Relaxed point defects in MgSiN2 (Pna21)

Each is one defect in a periodic cell, named by the atoms that it adds and removes. Nearby atoms may have rearranged, and its site needn't be the most stable one. Unless it was free, the lattice is the bulk crystal's, which may come from another functional.

Mg in place of one N atom (Mg17N31Si16, charge -2, atomic moments summing to 0.4 μB), loosely relaxed in r2SCAN+rVV10:
64
Lattice="-5.2636 -6.4473 4.9766 5.2636 -6.4473 4.9766 -5.2636 6.4473 4.9766" pbc="T T T"
N 0.565 -2.214 2.002
N -2.059 -0.972 2.096
Si -0.338 -0.795 2.435
N -0.043 -0.591 4.137
N -2.848 -2.502 4.298
N -3.251 1.012 4.449
N -0.567 -4.186 4.497
N 2.015 -5.444 4.592
N -3.254 -5.347 4.556
Mg -1.941 -0.585 4.669
Si -4.944 -5.622 4.921
Mg -4.846 4.042 4.899
Si 0.317 -5.606 5.019
Si 2.974 -4.023 4.965
Mg 0.437 -2.427 4.953
Si -4.903 0.797 4.985
Si -2.323 2.398 4.999
Si -2.236 -3.99 5.062
Mg -3.691 -1.267 6.231
N -5.098 -5.829 6.622
N 0.28 -5.812 6.743
N 2.881 -3.797 6.687
N -1.893 -0.59 6.738
N -4.928 0.459 6.714
N -2.473 2.639 6.712
N -2.168 -3.989 6.764
N -2.087 -7.425 7.018
N 0.55 -2.224 7.024
N 0.563 -8.692 7.095
N -7.472 -0.906 7.115
Mg 2.2 -5.615 7.327
Mg -3.167 -5.636 7.438
Mg -5.69 -3.876 7.428
Si -0.351 -0.731 7.385
Mg -5.62 2.372 7.383
Si -3.027 -8.823 7.47
Si 2.291 -8.843 7.52
Si -0.394 -7.223 7.452
Mg -0.382 -4.008 7.518
Mg -3.025 0.871 7.526
Si -5.765 -1.082 7.61
Si -3.434 -3.073 7.65
N -0.247 -0.622 9.142
N -2.9 -9.032 9.196
N -0.284 -7.047 9.177
N -8.184 -2.62 9.209
N -0.701 -10.781 9.304
N -2.825 -2.629 9.326
N -5.626 -0.556 9.321
Mg 0.295 -9.044 9.488
N -3.103 -5.433 9.557
N -0.533 -4.214 9.621
N -5.906 -4.317 9.68
Mg -4.862 -2.437 9.797
Mg -2.187 -0.803 9.841
Mg -7.543 -0.753 9.905
Mg -2.165 -7.246 10.009
Si -4.782 -5.623 9.982
Si -2.217 -4.027 10.063
N -4.788 -5.815 11.688
N -2.298 -3.818 11.789
Mg -5.761 -4.101 12.157
Si -3.032 -8.829 12.457
Mg -3.009 -5.577 12.483

Mg in place of one N atom (Mg17N31Si16, charge -4, atomic moments summing to 0.4 μB), loosely relaxed in r2SCAN+rVV10:
64
Lattice="-5.2636 -6.4473 4.9766 5.2636 -6.4473 4.9766 -5.2636 6.4473 4.9766" pbc="T T T"
N 0.591 -2.219 2.031
N -2.051 -1.031 2.001
Si -0.373 -0.834 2.456
N -2.846 -2.583 4.2
N -0.164 -0.629 4.178
N -3.147 1.023 4.364
N -0.564 -4.206 4.492
N -3.259 -5.379 4.561
N 2.018 -5.447 4.569
Mg -2.068 -0.718 4.816
Mg -4.892 -2.544 4.94
Mg 0.459 -2.437 4.941
Si -4.813 0.912 4.92
Mg -4.896 4.012 4.924
Si 0.302 -5.665 4.961
Si -4.945 -5.633 4.953
Si -2.242 -4.006 5.02
Si 2.97 -4.021 4.99
Si -2.258 2.404 4.973
N -4.706 0.92 6.599
N -5.1 -5.883 6.65
N 0.271 -5.819 6.694
N -2.205 -3.925 6.709
N 2.754 -3.857 6.689
Mg -3.87 -0.884 6.668
N -2.283 2.772 6.674
N -1.93 -0.502 6.881
N 0.586 -8.665 7.003
N -2.077 -7.371 7.031
N 0.499 -2.208 7.004
N -7.549 -0.955 7.191
Mg 2.187 -5.699 7.287
Si -0.365 -7.223 7.449
Mg -3.152 -5.596 7.419
Mg -0.403 -4.003 7.409
Si -0.352 -0.709 7.412
Mg -5.654 2.422 7.411
Si 2.275 -8.875 7.452
Si -2.981 -8.779 7.468
Mg -5.765 -4.04 7.478
Si -3.545 -3.022 7.535
Mg -2.922 1.137 7.544
Si -5.873 -1.545 7.626
N -2.878 -9.026 9.196
N -0.187 -7.006 9.161
N -8.261 -2.656 9.235
N -0.235 -0.627 9.163
N -2.863 -2.695 9.268
N -5.654 -0.615 9.299
N -0.679 -10.758 9.354
N -0.564 -4.203 9.444
N -3.109 -5.519 9.539
N -5.849 -4.338 9.642
Mg -2.229 -0.845 9.687
Mg -4.848 -2.459 9.794
Mg -7.552 -0.789 9.875
Si -4.794 -5.667 9.984
Si -2.217 -4.077 9.978
Mg -2.011 -7.278 10.106
N -4.785 -5.804 11.7
N -2.304 -3.857 11.717
Mg -5.642 -4.033 12.245
Si -3.089 -8.869 12.485
Mg -2.981 -5.604 12.481

Mg in place of one Si atom (Mg17N32Si15, charge -1, atomic moments summing to 0.7 μB), loosely relaxed in r2SCAN+rVV10:
64
Lattice="-5.2636 -6.4473 4.9766 5.2636 -6.4473 4.9766 -5.2636 6.4473 4.9766" pbc="T T T"
N 0.554 -2.201 2.055
N -2.068 -0.999 2.062
Si -0.379 -0.766 2.531
N -2.867 -2.615 4.212
N -0.288 -0.637 4.277
N -2.945 -5.46 4.44
N 2.069 -5.46 4.541
N -0.485 -4.186 4.535
N -3.214 1.01 4.518
Mg -4.861 -5.638 4.936
Mg -4.788 -2.415 4.927
Mg 0.424 -2.404 4.931
Mg -2.212 -0.79 4.901
Mg -4.836 4.01 4.931
Si 0.384 -5.637 4.977
Si -2.195 -4.04 4.955
Si 2.948 -4.015 4.992
Si -4.895 0.811 4.976
Si -2.276 2.418 4.981
N 0.252 -5.835 6.705
N -2.348 -3.833 6.69
N 2.858 -3.843 6.718
N -5.008 0.617 6.706
N -2.418 2.606 6.707
N -5.029 -5.772 6.901
N 0.583 -8.666 7.007
N -2.051 -7.462 7.032
N -4.694 -2.228 7.017
N 0.587 -2.232 6.972
N -7.307 -1.022 6.997
N -2.094 -1.01 6.964
Mg 2.194 -5.661 7.395
Mg -3.088 -5.638 7.384
Mg -5.732 -4 7.433
Mg -0.428 -4.008 7.4
Si -3.002 -2.422 7.449
Mg -3.068 0.775 7.419
Mg -5.706 2.437 7.413
Si -3.029 -8.853 7.453
Si 2.269 -8.866 7.465
Si -0.363 -7.261 7.466
Si -0.4 -0.853 7.465
Si -5.629 -0.815 7.463
N -0.361 -0.798 9.137
N -2.939 -9.04 9.186
N -0.244 -7.064 9.193
N -8.156 -2.605 9.194
N -2.915 -2.634 9.177
N -5.49 -0.623 9.19
N -0.7 -10.435 9.415
N -3.206 -5.461 9.525
N -0.577 -4.238 9.5
N -5.848 -4.216 9.554
Mg -2.181 -7.242 9.883
Si -2.267 -4.04 9.944
Mg -4.814 -2.437 9.889
Mg -7.429 -0.798 9.891
Mg -2.181 -0.825 9.907
Si -4.905 -5.65 9.968
N -5.019 -5.845 11.703
N -2.368 -3.833 11.668
Mg -5.722 -4.012 12.34
Si -3.015 -8.856 12.439
Mg -3.063 -5.666 12.368

Si in place of one N atom (Mg16N31Si17, charge +1), loosely relaxed in r2SCAN+rVV10:
64
Lattice="-5.2636 -6.4473 4.9766 5.2636 -6.4473 4.9766 -5.2636 6.4473 4.9766" pbc="T T T"
N 0.576 -2.181 2.048
N -2.021 -0.966 1.986
Si -0.355 -0.764 2.487
N -2.781 -2.581 4.157
N -0.239 -0.577 4.209
N 2.037 -5.454 4.53
N -0.539 -4.208 4.479
N -3.185 0.952 4.534
N -3.197 -5.353 4.592
Si 2.996 -4.026 4.943
Mg 0.443 -2.41 4.898
Si -4.868 0.726 4.931
Si -4.879 -5.582 4.981
Si 0.362 -5.59 5.013
Si -2.205 -3.978 4.985
Mg -2.148 -0.807 4.964
Si -2.288 2.4 4.975
Mg -4.811 4.004 4.958
Si -4.595 -1.818 6.563
N -5.011 -5.761 6.712
N 0.29 -5.795 6.722
N -2.24 -3.815 6.733
N 2.885 -3.815 6.681
N -4.935 0.272 6.683
N -2.472 2.591 6.697
N -2.075 -7.445 6.986
N 0.559 -2.252 7.004
N 0.596 -8.672 7.055
N -1.886 -0.921 7.079
Si 2.355 -8.833 7.425
Si -0.397 -7.213 7.399
Mg 2.216 -5.665 7.391
Mg -3.053 -5.61 7.385
Mg -5.783 -4.017 7.447
Mg -3.033 0.75 7.448
Mg -5.644 2.441 7.367
Si -3.012 -8.839 7.471
Mg -0.36 -4.037 7.487
Si -2.713 -2.364 7.544
Si -0.231 -0.772 7.482
Si -5.99 -0.734 7.716
N -0.332 -7.026 9.103
N -2.882 -9.033 9.192
N -8.168 -2.64 9.183
N -0.105 -0.614 9.212
Mg 0.409 -8.967 9.262
N -2.76 -2.58 9.258
N -0.631 -10.739 9.363
N -5.665 -0.563 9.359
N -3.178 -5.411 9.472
N -0.507 -4.259 9.624
N -5.826 -4.182 9.551
Mg -2.198 -7.227 9.939
Si -4.853 -5.616 9.939
Mg -4.764 -2.377 9.878
Mg -7.624 -0.784 9.944
Mg -2.078 -0.728 9.871
Si -2.215 -4.053 9.984
N -4.949 -5.8 11.656
N -2.318 -3.843 11.692
N -2.305 -7.321 12.095
Mg -5.782 -4.054 12.204
Si -3.057 -8.871 12.447
Mg -3.148 -5.511 12.473

Si in place of one N atom (Mg16N31Si17, charge +3), loosely relaxed in r2SCAN+rVV10:
64
Lattice="-5.2636 -6.4473 4.9766 5.2636 -6.4473 4.9766 -5.2636 6.4473 4.9766" pbc="T T T"
N 0.577 -2.207 2.049
N -2.022 -0.979 1.984
Si -0.351 -0.789 2.488
N -2.705 -2.618 4.154
N -0.247 -0.607 4.208
N -0.532 -4.288 4.547
N -3.202 0.982 4.53
N 2.039 -5.489 4.609
N -3.224 -5.391 4.559
Mg 0.41 -2.437 4.926
Mg -2.135 -0.786 4.933
Si -4.899 -5.644 5.001
Si -2.199 -4.052 4.969
Si 2.973 -4.041 5.01
Si -4.859 0.852 4.952
Si -2.291 2.421 4.986
Mg -4.83 3.993 4.95
Si 0.371 -5.672 5.069
Si -4.664 -1.354 6.21
N -4.994 -5.795 6.725
N -2.311 -3.851 6.696
N 2.905 -3.795 6.735
N -4.955 0.438 6.734
N -2.468 2.589 6.712
N 0.286 -5.888 6.813
N 0.525 -2.27 7.023
N 0.607 -8.74 7.129
N -2.035 -7.465 7.134
N -1.956 -0.925 7.062
Si 2.397 -8.847 7.416
Mg 2.246 -5.66 7.388
Mg -3.072 -5.642 7.428
Mg -0.386 -4.059 7.415
Si -2.74 -2.391 7.417
Mg -5.664 2.447 7.435
Si -3.028 -8.877 7.521
Si -0.356 -7.314 7.511
Mg -5.748 -4.04 7.455
Si -0.274 -0.797 7.496
Mg -3.025 0.798 7.518
Si -6.049 -0.695 7.699
N -2.924 -2.607 9.124
Mg 0.567 -9.228 9.183
N -2.92 -9.08 9.233
N -8.177 -2.612 9.217
N -0.182 -0.641 9.22
N -5.635 -0.64 9.332
N -0.183 -7.21 9.423
N -0.64 -10.752 9.451
N -3.21 -5.445 9.489
N -0.579 -4.272 9.506
N -5.84 -4.197 9.554
Mg -2.277 -7.264 9.945
Si -4.888 -5.645 9.943
Si -2.279 -4.061 9.919
Mg -2.136 -0.789 9.864
Mg -4.82 -2.43 9.964
Mg -7.596 -0.801 10.021
N -2.312 -3.833 11.63
N -5.002 -5.83 11.661
N -2.346 -7.314 12.085
Mg -5.824 -4.108 12.225
Mg -3.181 -5.512 12.425
Si -3.083 -8.863 12.48

Si in place of one N atom (Mg16N31Si17, charge +5), loosely relaxed in r2SCAN+rVV10:
64
Lattice="-5.2636 -6.4473 4.9766 5.2636 -6.4473 4.9766 -5.2636 6.4473 4.9766" pbc="T T T"
Si -0.194 -0.426 1.329
N -1.897 -0.866 1.957
N 0.421 -1.984 2.164
Si -0.934 -1.512 3.328
N -2.448 -2.382 4.006
N -3.114 -5.3 4.33
N -0.458 -4.151 4.483
N -3.222 1.057 4.489
N 2.106 -5.402 4.558
Mg -4.735 3.864 4.646
N -0.355 -0.709 4.678
Si -2.128 -3.971 4.888
Si 3.042 -3.995 4.948
Mg -4.827 -2.411 4.9
Si -4.895 0.796 4.936
Si 0.419 -5.611 4.957
Si -2.301 2.433 5.007
Mg 0.623 -2.525 5.231
Mg -2.371 -0.626 5.252
N -2.395 -3.81 6.602
N 0.249 -5.795 6.67
N 2.949 -3.816 6.682
N -4.973 0.586 6.655
N -2.565 2.681 6.71
N 0.6 -8.6 6.947
N -2.089 -7.396 7.003
N -4.684 -2.251 6.981
N -7.278 -1.013 6.98
Si 2.244 -8.842 7.276
N 0.59 -2.268 7.267
N -2.088 -0.964 7.257
Mg -5.627 2.38 7.307
Si -0.372 -7.2 7.432
Mg -3.087 -5.636 7.433
Mg 2.166 -5.587 7.378
Mg -0.501 -4.077 7.413
Si -5.603 -0.814 7.435
Si -3.043 -8.765 7.517
Mg -5.704 -4.03 7.451
Si -3.037 -2.458 7.474
Mg -3.136 0.887 7.496
Si -0.395 -0.899 7.553
N -2.901 -9.014 9.21
N -0.209 -7.083 9.151
N -2.942 -2.688 9.177
N -8.015 -2.555 9.212
N -5.457 -0.577 9.152
N -0.556 -10.575 9.346
N -0.608 -4.267 9.482
N -0.205 -0.568 9.47
N -3.248 -5.509 9.614
Mg -2.359 -0.802 9.646
N -5.841 -4.281 9.693
Mg -4.873 -2.418 9.829
Mg -2.12 -7.255 9.872
Si -2.273 -4.062 9.931
Mg -7.396 -0.704 9.863
Si -4.896 -5.658 10.132
N -2.311 -3.793 11.633
N -4.974 -5.8 12.079
Mg -2.855 -5.652 12.21
Mg -5.847 -3.824 12.184
Si -2.891 -8.849 12.481
Si -4.784 -5.42 14.039

Si in place of one N atom (Mg16N31Si17, charge +7), loosely relaxed in r2SCAN+rVV10:
64
Lattice="-5.2636 -6.4473 4.9766 5.2636 -6.4473 4.9766 -5.2636 6.4473 4.9766" pbc="T T T"
N -1.183 0.276 1.997
N 0.56 -2.061 2.069
Si -0.288 -0.855 2.822
N -3.068 -5.436 4.245
N -2.844 -2.618 4.233
N -0.248 -0.653 4.486
N -0.448 -4.246 4.573
N 2.3 -5.48 4.675
N -3.231 0.959 4.656
Si -2.163 -4.102 4.928
Mg -4.865 4.02 4.944
Si 2.932 -3.832 5.012
Mg -4.828 -2.468 4.979
Mg -2.268 -0.816 5.014
Si -4.952 0.776 4.99
Si -2.359 2.417 5.04
Si 0.426 -5.655 5.079
Mg 0.486 -2.466 5.096
Si 3.967 -5.927 5.317
N -2.386 -3.997 6.631
N 2.785 -3.728 6.692
N -5.126 0.607 6.718
N -2.555 2.652 6.747
N 0.342 -5.863 6.769
N 0.552 -8.71 7.028
N -2.019 -7.429 6.972
N -4.757 -2.338 7.007
N 0.511 -2.197 7.149
N -2.203 -1.073 7.114
N -7.287 -1.047 7.126
Mg -3.165 0.82 7.135
Mg -0.423 -4.037 7.416
Si -3.099 -2.647 7.375
Si -3.014 -8.763 7.458
Si -0.354 -7.255 7.505
Mg -5.883 -4.015 7.55
Si -5.603 -0.869 7.475
Si -0.53 -0.927 7.514
Mg -5.576 2.48 7.458
Si 2.051 -9.186 7.582
Mg 2.165 -5.495 7.571
Mg -2.785 -5.679 7.661
N -3.026 -2.846 9.092
Mg -3.038 -0.934 9.121
N -2.918 -8.969 9.174
N -0.257 -7.124 9.217
N -5.247 -0.663 9.207
N -8.169 -2.606 9.25
N -0.401 -0.559 9.286
N -0.582 -4.253 9.476
N -0.572 -10.845 9.621
N -5.892 -4.303 9.716
N -3.187 -5.529 9.781
Mg -7.367 -0.79 9.83
Mg -4.887 -2.563 9.921
Mg -2.116 -7.311 10.02
Si -2.218 -4.037 9.956
Si -4.881 -5.634 10.161
N -2.22 -3.688 11.66
N -5.022 -5.793 12.044
Mg -2.696 -5.644 12.121
Mg -5.925 -3.894 12.178
Si -3.045 -8.804 12.531
Si -4.684 -5.558 13.843

Si in place of one N atom (Mg16N31Si17, charge -1), loosely relaxed in r2SCAN+rVV10:
64
Lattice="-5.2636 -6.4473 4.9766 5.2636 -6.4473 4.9766 -5.2636 6.4473 4.9766" pbc="T T T"
N -2.038 -0.969 1.998
N 0.577 -2.202 2.06
Si -0.362 -0.806 2.488
N -2.793 -2.582 4.149
N -0.256 -0.589 4.219
N 2.045 -5.441 4.513
N -0.522 -4.167 4.503
N -3.207 0.977 4.544
N -3.185 -5.352 4.608
Si 3.009 -4.035 4.943
Mg 0.47 -2.398 4.932
Mg -4.797 4.013 4.944
Si -4.882 -5.585 4.975
Si 0.368 -5.587 4.977
Si -2.19 -3.963 5.002
Mg -2.201 -0.81 4.989
Si -4.908 0.816 4.982
Si -2.299 2.4 5.024
N -5.014 -5.85 6.692
N 0.272 -5.813 6.687
N 2.829 -3.868 6.686
N -2.131 -3.807 6.724
N -5.077 0.727 6.71
N -2.459 2.607 6.729
Si -4.77 -2.409 6.818
N -2.082 -7.43 6.982
N 0.611 -2.213 7.016
N 0.571 -8.658 7.051
N -7.465 -0.878 7.09
N -1.908 -0.913 7.069
Mg -3.065 -5.549 7.348
Si 2.304 -8.834 7.414
Si -0.402 -7.21 7.415
Mg 2.145 -5.701 7.401
Mg -0.297 -4.013 7.441
Mg -3.126 0.759 7.416
Mg -5.703 2.504 7.422
Si -3.007 -8.832 7.481
Si -2.752 -2.385 7.514
Si -0.244 -0.776 7.491
Si -5.771 -0.657 7.511
Mg -5.903 -4.292 7.6
N -0.299 -6.991 9.127
N -2.861 -9.015 9.207
N -8.13 -2.635 9.191
N -0.115 -0.619 9.213
N -5.606 -0.518 9.243
N -0.639 -10.763 9.321
N -2.728 -2.538 9.257
Mg 0.407 -8.932 9.393
N -3.188 -5.393 9.458
N -0.529 -4.2 9.502
Mg -4.794 -2.404 9.65
N -5.862 -4.259 9.674
Mg -2.166 -7.204 9.946
Mg -7.516 -0.771 9.881
Mg -2.089 -0.714 9.861
Si -4.842 -5.646 9.981
Si -2.209 -4.012 9.953
N -4.893 -5.827 11.691
N -2.351 -3.823 11.669
Mg -5.75 -4.051 12.182
Si -2.982 -8.844 12.441
Mg -3.072 -5.542 12.474

Si in place of one N atom (Mg16N31Si17, charge -3), loosely relaxed in r2SCAN+rVV10:
64
Lattice="-5.2636 -6.4473 4.9766 5.2636 -6.4473 4.9766 -5.2636 6.4473 4.9766" pbc="T T T"
N 0.548 -2.178 2.043
N -2.052 -0.97 2.027
Si -0.376 -0.762 2.508
N -2.786 -2.6 4.184
N -0.189 -0.585 4.249
N 2.022 -5.466 4.402
N -0.526 -4.182 4.548
N -3.193 -5.365 4.594
Si 2.979 -4.048 4.841
N -3.347 0.759 4.832
Si -2.229 2.223 4.757
Mg 0.507 -2.425 4.941
Si -4.896 -5.589 4.97
Si 0.39 -5.607 4.995
Si -2.2 -3.992 5.026
Mg -2.144 -0.839 4.995
Mg -4.778 3.974 4.951
Si -5.02 0.748 5.076
N 2.744 -3.803 6.515
N -2.478 2.601 6.593
N -4.998 -5.832 6.688
N 0.349 -5.821 6.725
N -2.16 -3.848 6.751
N -5.266 0.735 6.796
N -2.078 -7.42 6.941
Si -4.825 -2.454 6.859
N 0.56 -2.245 7.025
N 0.574 -8.631 7.123
N -1.918 -0.956 7.075
N -7.505 -0.91 7.103
Mg -3.187 0.754 7.226
Si -3.004 -8.864 7.373
Si 2.292 -8.817 7.449
Si -0.408 -7.199 7.436
Mg -3.081 -5.585 7.39
Mg -0.309 -4.045 7.458
Si -2.778 -2.406 7.525
Si -0.264 -0.809 7.522
Mg -5.73 2.544 7.47
Mg 2.234 -5.62 7.619
Si -5.826 -0.69 7.563
Mg -6.026 -4.348 7.7
N -2.876 -9.036 9.092
N -8.162 -2.664 9.15
N -0.407 -7.016 9.152
N -0.145 -0.641 9.244
N -0.642 -10.777 9.275
N -2.722 -2.545 9.27
N -5.63 -0.54 9.295
Mg 0.384 -8.937 9.399
N -3.13 -5.433 9.503
N -0.539 -4.223 9.528
Mg -4.767 -2.386 9.706
N -5.644 -4.174 9.907
Mg -7.553 -0.816 9.865
Mg -2.114 -0.7 9.884
Mg -2.223 -7.276 9.959
Si -4.781 -5.634 10.045
Si -2.21 -4.017 9.98
N -4.866 -5.891 11.744
N -2.375 -3.805 11.692
Mg -5.766 -4.053 12.074
Si -3.02 -8.882 12.41
Mg -3.048 -5.551 12.474

Si in place of one N atom (Mg16N31Si17, charge +2, atomic moments summing to 0.5 μB), loosely relaxed in r2SCAN+rVV10:
64
Lattice="-5.2636 -6.4473 4.9766 5.2636 -6.4473 4.9766 -5.2636 6.4473 4.9766" pbc="T T T"
N -2.033 -0.987 2.002
N 0.569 -2.198 2.053
Si -0.362 -0.785 2.496
N -2.788 -2.605 4.182
N -0.245 -0.599 4.217
N -0.548 -4.249 4.487
N -3.198 0.95 4.536
N 2.035 -5.478 4.559
N -3.211 -5.386 4.591
Mg 0.423 -2.435 4.911
Mg -2.142 -0.805 4.948
Si -4.871 0.741 4.938
Si -4.892 -5.613 4.999
Si 0.36 -5.625 5.028
Si -2.21 -4.022 4.982
Si 2.981 -4.039 4.973
Si -2.299 2.397 4.984
Mg -4.823 3.993 4.962
Si -4.579 -1.661 6.527
N -5.018 -5.782 6.726
N 0.281 -5.837 6.746
N -2.253 -3.854 6.725
N 2.885 -3.816 6.705
N -4.93 0.274 6.703
N -2.48 2.578 6.707
N -2.075 -7.462 7.034
N 0.534 -2.272 7.018
N 0.585 -8.701 7.089
N -1.915 -0.94 7.073
Si 2.351 -8.85 7.438
Si -0.4 -7.248 7.439
Mg 2.218 -5.675 7.391
Mg -3.071 -5.636 7.404
Mg -5.658 2.44 7.38
Si -3.026 -8.862 7.491
Mg -0.363 -4.065 7.481
Mg -5.782 -4.038 7.464
Si -2.687 -2.408 7.506
Si -0.252 -0.79 7.494
Mg -3.022 0.761 7.479
Si -6.049 -0.716 7.717
N -2.903 -9.06 9.209
Mg 0.43 -9.036 9.232
N -0.309 -7.089 9.185
N -8.178 -2.639 9.196
N -2.827 -2.605 9.213
N -0.146 -0.629 9.222
N -5.659 -0.606 9.349
N -0.632 -10.739 9.415
N -3.199 -5.43 9.482
N -0.536 -4.277 9.611
N -5.839 -4.195 9.559
Mg -2.242 -7.245 9.93
Si -4.873 -5.635 9.948
Mg -4.795 -2.409 9.932
Mg -2.108 -0.763 9.884
Si -2.245 -4.071 9.975
Mg -7.623 -0.805 9.983
N -4.981 -5.818 11.666
N -2.332 -3.851 11.685
N -2.338 -7.328 12.079
Mg -5.804 -4.078 12.22
Si -3.079 -8.881 12.461
Mg -3.177 -5.52 12.469

Si in place of one N atom (Mg16N31Si17, charge +4, atomic moments summing to 0.6 μB), loosely relaxed in r2SCAN+rVV10:
64
Lattice="-5.2636 -6.4473 4.9766 5.2636 -6.4473 4.9766 -5.2636 6.4473 4.9766" pbc="T T T"
N 0.585 -2.212 2.044
N -2.03 -0.989 2.022
Si -0.347 -0.804 2.487
N -2.759 -2.615 4.192
N -0.225 -0.615 4.204
N -3.203 1.003 4.513
N 2.035 -5.486 4.624
N -3.226 -5.416 4.551
N -0.553 -4.283 4.561
Mg 0.425 -2.441 4.925
Mg -2.113 -0.772 4.882
Si -4.859 0.909 4.913
Mg -4.822 4.007 4.947
Si -4.91 -5.665 4.985
Si -2.228 -4.059 4.977
Si 2.983 -4.045 5.008
Si -2.283 2.433 4.981
Si 0.375 -5.655 5.083
Si -4.614 -1.236 6.081
N -4.997 -5.82 6.708
N -2.353 -3.858 6.713
N 2.929 -3.795 6.733
N -4.943 0.464 6.72
N -2.462 2.588 6.704
N 0.28 -5.881 6.817
N 0.536 -2.267 7.019
N -2.032 -0.956 7.033
N 0.597 -8.741 7.133
N -2.032 -7.464 7.148
Si 2.376 -8.853 7.439
Mg -3.086 -5.662 7.439
Mg 2.245 -5.655 7.376
Mg -0.391 -4.055 7.403
Mg -5.672 2.483 7.449
Si -3.022 -8.884 7.518
Si -0.354 -7.31 7.504
Mg -5.741 -4.094 7.463
Si -2.716 -2.435 7.506
Si -0.305 -0.818 7.486
Mg -3.007 0.818 7.545
Si -6.011 -0.593 7.717
Mg 0.512 -9.246 9.179
N -2.911 -9.088 9.229
N -8.167 -2.596 9.214
N -2.926 -2.603 9.181
N -0.222 -0.656 9.203
N -5.612 -0.637 9.331
N -0.65 -10.782 9.427
N -0.171 -7.176 9.41
N -3.204 -5.443 9.504
N -0.593 -4.237 9.502
N -5.832 -4.203 9.557
Mg -2.276 -7.266 9.904
Si -4.882 -5.653 9.943
Mg -2.147 -0.784 9.912
Si -2.282 -4.064 9.955
Mg -4.829 -2.438 9.981
Mg -7.581 -0.805 10.042
N -5.014 -5.862 11.659
N -2.322 -3.847 11.667
N -2.247 -7.358 12.036
Mg -5.819 -4.122 12.21
Mg -3.184 -5.551 12.418
Si -3.063 -8.874 12.477

Si in place of one N atom (Mg16N31Si17, charge +6, atomic moments summing to 0.4 μB), loosely relaxed in r2SCAN+rVV10:
64
Lattice="-5.2636 -6.4473 4.9766 5.2636 -6.4473 4.9766 -5.2636 6.4473 4.9766" pbc="T T T"
N -1.87 -0.662 1.947
N 0.611 -2.102 2.137
Si -0.288 -0.808 2.747
N -2.795 -2.565 4.163
N -3.09 -5.443 4.285
N -0.267 -0.608 4.447
N -0.462 -4.227 4.542
N 2.267 -5.504 4.706
N -3.206 1.002 4.695
Si -2.184 -4.051 4.87
Mg -4.757 -2.438 4.911
Mg 0.494 -2.443 5.019
Mg -2.24 -0.801 4.998
Si -4.938 0.815 5.005
Si -2.316 2.458 5.04
Mg -4.842 4.004 5.003
Si 0.398 -5.628 5.074
Si 2.986 -3.921 5.103
Si 3.83 -6.187 5.464
N -2.408 -3.976 6.587
N -5.092 0.641 6.732
N 0.278 -5.803 6.76
N 2.847 -3.817 6.803
N -2.432 2.68 6.757
N 0.624 -8.609 7.019
N -2.02 -7.416 7.03
N -4.717 -2.251 6.96
N 0.541 -2.202 7.104
N -2.172 -1.054 7.096
N -7.294 -1.039 7.091
Mg -3.112 0.87 7.087
Si -3.074 -2.62 7.336
Si 2.283 -8.828 7.433
Mg -0.473 -4.013 7.409
Mg -5.632 2.489 7.447
Si -2.963 -8.786 7.515
Si -0.349 -7.217 7.506
Mg -5.754 -3.932 7.5
Si -0.501 -0.931 7.521
Si -5.616 -0.827 7.458
Mg -2.955 -5.684 7.569
Mg 2.082 -5.543 7.62
Mg -3.128 -0.901 9.011
N -3.018 -2.824 9.056
N -2.827 -9.037 9.24
N -0.214 -7.083 9.222
N -5.284 -0.643 9.199
N -8.162 -2.569 9.268
N -0.413 -0.62 9.318
N -0.567 -4.226 9.476
N -5.849 -4.257 9.699
N -3.18 -5.514 9.753
N -0.571 -11.006 9.939
Mg -4.852 -2.512 9.938
Mg -7.37 -0.767 9.879
Mg -2.097 -7.285 9.983
Si -2.217 -4.02 9.951
Si -4.865 -5.625 10.117
N -2.255 -3.685 11.64
N -5.025 -5.787 12.095
Mg -2.792 -5.613 12.145
Mg -5.767 -3.848 12.077
Si -3.024 -8.818 12.538
Si -4.727 -5.591 13.974

Si in place of one N atom (Mg16N31Si17, charge -2, atomic moments summing to 0.4 μB), loosely relaxed in r2SCAN+rVV10:
64
Lattice="-5.2636 -6.4473 4.9766 5.2636 -6.4473 4.9766 -5.2636 6.4473 4.9766" pbc="T T T"
N -2.057 -1 1.997
N 0.551 -2.185 2.058
Si -0.393 -0.77 2.505
N -2.797 -2.597 4.171
N -0.225 -0.603 4.245
N 2.034 -5.458 4.459
N -0.525 -4.185 4.53
N -3.189 -5.366 4.597
N -3.277 0.883 4.682
Si 2.99 -4.042 4.889
Mg 0.486 -2.42 4.942
Si -2.28 2.32 4.946
Si -4.889 -5.596 4.974
Si 0.381 -5.606 4.993
Si -2.198 -3.985 5.016
Mg -2.176 -0.826 4.987
Si -4.966 0.78 5.035
Mg -4.798 3.988 4.952
N 2.772 -3.824 6.587
N -4.99 -5.854 6.683
N 0.326 -5.826 6.713
N -2.149 -3.837 6.739
N -2.485 2.606 6.678
N -5.164 0.716 6.76
Si -4.823 -2.472 6.857
N -2.079 -7.427 6.964
N 0.574 -2.235 7.03
N 0.565 -8.659 7.086
N -7.491 -0.896 7.107
N -1.931 -0.944 7.072
Mg -3.16 0.75 7.343
Si -3.019 -8.838 7.436
Si 2.29 -8.842 7.433
Si -0.4 -7.211 7.428
Mg -3.078 -5.573 7.374
Mg -5.72 2.517 7.449
Mg 2.219 -5.669 7.511
Mg -0.304 -4.041 7.452
Si -2.781 -2.41 7.521
Si -0.27 -0.802 7.51
Si -5.799 -0.687 7.544
Mg -6.006 -4.372 7.671
N -0.345 -7.012 9.146
N -2.871 -9.021 9.153
N -8.143 -2.678 9.166
N -0.136 -0.639 9.229
N -0.645 -10.779 9.297
N -2.735 -2.555 9.266
N -5.619 -0.538 9.276
Mg 0.392 -8.947 9.41
N -3.176 -5.419 9.486
N -0.543 -4.219 9.52
Mg -4.792 -2.411 9.685
N -5.779 -4.228 9.812
Mg -7.537 -0.802 9.873
Mg -2.109 -0.72 9.873
Mg -2.193 -7.242 9.959
Si -4.826 -5.656 10.023
Si -2.219 -4.025 9.972
N -4.892 -5.867 11.726
N -2.369 -3.834 11.686
Mg -5.766 -4.058 12.133
Si -3.01 -8.867 12.42
Mg -3.073 -5.556 12.479
